Relaxed crystal structures

Hf3Cu2Ge3 (Cmcm), relaxed in r2SCAN:
{"group": "Cmcm", "cell": {"a": 3.86, "b": 10.105, "c": 13.371}, "sites": [["Hf", "4c", 0, 0.1355, 0.25], ["Hf", "8f", 0, 0.4354, 0.1166], ["Cu", "8f", 0, 0.2757, 0.6007], ["Ge", "4c", 0, 0.8548, 0.25], ["Ge", "8f", 0, 0.1161, 0.0407]]}

Hf3Cu4 (I4/mmm), relaxed in r2SCAN:
{"group": "I4/mmm", "cell": {"a": 3.261, "c": 20.869}, "sites": [["Hf", "2a", 0, 0, 0], ["Hf", "4e", 0, 0, 0.2971], ["Cu", "4e", 0, 0, 0.1291], ["Cu", "4e", 0, 0, 0.4295]]}

HfCuGe2 (P4/nmm), relaxed in r2SCAN:
{"group": "P4/nmm", "origin": 2, "cell": {"a": 3.762, "c": 9.096}, "sites": [["Hf", "2c", 0.25, 0.25, 0.263], ["Cu", "2a", 0.75, 0.25, 0], ["Ge", "2b", 0.75, 0.25, 0.5], ["Ge", "2c", 0.25, 0.25, 0.8256]]}

HfCuGe (Pnma), relaxed in r2SCAN:
{"group": "Pnma", "cell": {"a": 6.469, "b": 3.94, "c": 7.368}, "sites": [["Hf", "4c", 0.0114, 0.25, 0.1929], ["Cu", "4c", 0.1694, 0.25, 0.5777], ["Ge", "4c", 0.2773, 0.25, 0.8977]]}
